Relaxed surfaces of SmTaN2O (P212121)

Miller indices refer to the conventional cell with roughly a = 5.7 Å, b = 8.0 Å, c = 5.5 Å. A slab's termination, or an adsorbate's site, needn't be the most stable one. Unless it was free, the lattice is the bulk crystal's, which may come from another functional.

A (001) slab (16 N, 8 O, 8 Sm and 8 Ta atoms), relaxed in r2SCAN:
40
Lattice="5.7011 0 0 0 8.021 0 0 0 26.0965" pbc="T T F"
N 4.833 0.058 7.915
O 4.769 3.966 8.142
N 2.606 5.976 8.351
Sm 0.243 6.058 8.615
Ta 3.205 7.982 8.773
Sm 0.213 1.976 8.902
N 2.66 2.029 8.912
Ta 3.04 4.107 8.968
N 1.161 4.25 10.012
O 1.061 7.726 10.032
N 3.866 7.766 10.555
O 3.8 4.315 10.702
N 5.407 2.034 11.16
Sm 3.025 1.971 11.601
Ta 0.114 3.944 11.602
Sm 2.499 6.121 11.648
Ta 5.562 7.961 11.679
N 5.694 6.026 12.098
O 1.64 0.367 12.696
N 1.616 3.631 12.793
N 4.466 0.38 13.303
O 4.49 3.643 13.401
N 2.844 6.006 13.998
Ta 2.711 4.07 14.417
Sm 5.349 5.91 14.448
Ta 2.965 0.066 14.495
Sm 0.174 2.039 14.495
N 2.557 1.977 14.936
O 0.95 7.716 15.395
N 1.016 4.265 15.542
O 3.911 4.305 16.064
N 4.012 7.782 16.085
Ta 0.19 7.924 17.129
Sm 3.064 2.034 17.194
N 5.51 1.981 17.184
Ta 0.355 4.049 17.323
Sm 3.093 5.973 17.481
N 5.456 6.055 17.745
O 1.918 0.045 17.954
N 1.983 3.952 18.181

A (001) slab with CO added as an adsorbate (1 C, 16 N, 9 O, 8 Sm and 8 Ta atoms), relaxed in r2SCAN with the first 28 atoms held:
42
Lattice="5.7011 0 0 0 8.021 0 0 0 26.0965" pbc="T T F"
N 4.833 0.058 6.665
O 4.769 3.966 6.892
N 2.606 5.976 7.101
Sm 0.243 6.058 7.365
Ta 3.205 7.982 7.523
Sm 0.213 1.976 7.652
N 2.66 2.029 7.662
Ta 3.04 4.107 7.718
N 1.161 4.25 8.762
O 1.061 7.726 8.782
N 3.866 7.766 9.305
O 3.8 4.315 9.452
N 5.407 2.034 9.91
Sm 3.025 1.971 10.351
Ta 0.114 3.944 10.352
Sm 2.499 6.121 10.398
Ta 5.562 7.961 10.429
N 5.694 6.026 10.848
O 1.64 0.367 11.446
N 1.616 3.631 11.543
N 4.466 0.38 12.053
O 4.49 3.643 12.151
N 2.844 6.006 12.748
Ta 2.965 0.066 13.245
Sm 0.174 2.039 13.245
Ta 2.711 4.07 13.167
Sm 5.349 5.91 13.198
N 2.557 1.977 13.686
O 0.949 7.683 14.135
N 1.003 4.268 14.28
N 4.004 7.701 14.848
O 3.889 4.364 14.869
N 5.445 2.019 15.817
Ta 0.126 0.111 15.887
Sm 3.019 2.033 15.967
Ta 0.3 3.966 16.019
Sm 2.79 5.982 16.31
N 5.661 5.919 16.622
O 1.844 0.162 16.681
N 1.897 3.842 16.92
C 5.04 6.8 17.39
O 4.056 6.516 18.154

A (001) slab with CO added as an adsorbate (1 C, 16 N, 9 O, 8 Sm and 8 Ta atoms), relaxed in r2SCAN with the first 28 atoms held:
42
Lattice="5.7011 0 0 0 8.021 0 0 0 26.0965" pbc="T T F"
N 4.833 0.058 6.665
O 4.769 3.966 6.892
N 2.606 5.976 7.101
Sm 0.243 6.058 7.365
Ta 3.205 7.982 7.523
Sm 0.213 1.976 7.652
N 2.66 2.029 7.662
Ta 3.04 4.107 7.718
N 1.161 4.25 8.762
O 1.061 7.726 8.782
N 3.866 7.766 9.305
O 3.8 4.315 9.452
N 5.407 2.034 9.91
Sm 3.025 1.971 10.351
Ta 0.114 3.944 10.352
Sm 2.499 6.121 10.398
Ta 5.562 7.961 10.429
N 5.694 6.026 10.848
O 1.64 0.367 11.446
N 1.616 3.631 11.543
N 4.466 0.38 12.053
O 4.49 3.643 12.151
N 2.844 6.006 12.748
Ta 2.965 0.066 13.245
Sm 0.174 2.039 13.245
Ta 2.711 4.07 13.167
Sm 5.349 5.91 13.198
N 2.557 1.977 13.686
O 0.998 7.611 14.189
N 1.086 4.391 14.363
O 3.959 4.235 14.835
N 4.047 7.777 14.833
N 0.242 2.013 15.655
Sm 2.727 2.04 16.038
Ta 0.106 7.75 15.955
Ta 0.261 4.178 16.125
Sm 2.99 5.94 16.165
N 5.306 6.021 16.629
C 5.275 1.692 16.75
O 1.857 7.965 16.761
N 1.858 4.02 17.009
O 4.732 2.669 17.414

A (001) slab with CO added as an adsorbate (1 C, 16 N, 9 O, 8 Sm and 8 Ta atoms), relaxed in r2SCAN with the first 28 atoms held:
42
Lattice="5.7011 0 0 0 8.021 0 0 0 26.0965" pbc="T T F"
N 4.833 0.058 6.665
O 4.769 3.966 6.892
N 2.606 5.976 7.101
Sm 0.243 6.058 7.365
Ta 3.205 7.982 7.523
Sm 0.213 1.976 7.652
N 2.66 2.029 7.662
Ta 3.04 4.107 7.718
N 1.161 4.25 8.762
O 1.061 7.726 8.782
N 3.866 7.766 9.305
O 3.8 4.315 9.452
N 5.407 2.034 9.91
Sm 3.025 1.971 10.351
Ta 0.114 3.944 10.352
Sm 2.499 6.121 10.398
Ta 5.562 7.961 10.429
N 5.694 6.026 10.848
O 1.64 0.367 11.446
N 1.616 3.631 11.543
N 4.466 0.38 12.053
O 4.49 3.643 12.151
N 2.844 6.006 12.748
Ta 2.965 0.066 13.245
Sm 0.174 2.039 13.245
Ta 2.711 4.07 13.167
Sm 5.349 5.91 13.198
N 2.557 1.977 13.686
O 0.966 7.683 14.126
N 1.073 4.292 14.409
O 3.968 4.312 14.805
N 3.981 7.803 14.838
N 5.52 1.954 15.733
Ta 0.156 7.95 15.838
Sm 3.073 1.938 15.962
Sm 2.801 6.08 16.035
Ta 0.142 4.058 16.081
N 5.528 6.069 16.364
O 1.867 0.105 16.726
N 1.848 3.835 17.109
C 3.052 4.255 17.489
O 4.07 3.426 17.576

A (001) slab with CO added as an adsorbate (1 C, 16 N, 9 O, 8 Sm and 8 Ta atoms), relaxed in r2SCAN with the first 28 atoms held:
42
Lattice="5.7011 0 0 0 8.021 0 0 0 26.0965" pbc="T T F"
N 4.833 0.058 6.665
O 4.769 3.966 6.892
N 2.606 5.976 7.101
Sm 0.243 6.058 7.365
Ta 3.205 7.982 7.523
Sm 0.213 1.976 7.652
N 2.66 2.029 7.662
Ta 3.04 4.107 7.718
N 1.161 4.25 8.762
O 1.061 7.726 8.782
N 3.866 7.766 9.305
O 3.8 4.315 9.452
N 5.407 2.034 9.91
Sm 3.025 1.971 10.351
Ta 0.114 3.944 10.352
Sm 2.499 6.121 10.398
Ta 5.562 7.961 10.429
N 5.694 6.026 10.848
O 1.64 0.367 11.446
N 1.616 3.631 11.543
N 4.466 0.38 12.053
O 4.49 3.643 12.151
N 2.844 6.006 12.748
Ta 2.965 0.066 13.245
Sm 0.174 2.039 13.245
Ta 2.711 4.07 13.167
Sm 5.349 5.91 13.198
N 2.557 1.977 13.686
O 0.954 7.711 14.137
N 1.03 4.275 14.298
O 3.913 4.283 14.838
N 4.005 7.789 14.838
Sm 3.073 2.036 15.925
N 5.526 1.964 15.891
Ta 0.199 7.936 15.869
Ta 0.33 4.049 16.106
Sm 3.089 5.983 16.199
N 5.45 6.078 16.482
O 1.921 0.052 16.709
N 1.961 3.954 16.971
C 5.195 3.778 18.338
O 5.093 3.702 19.461
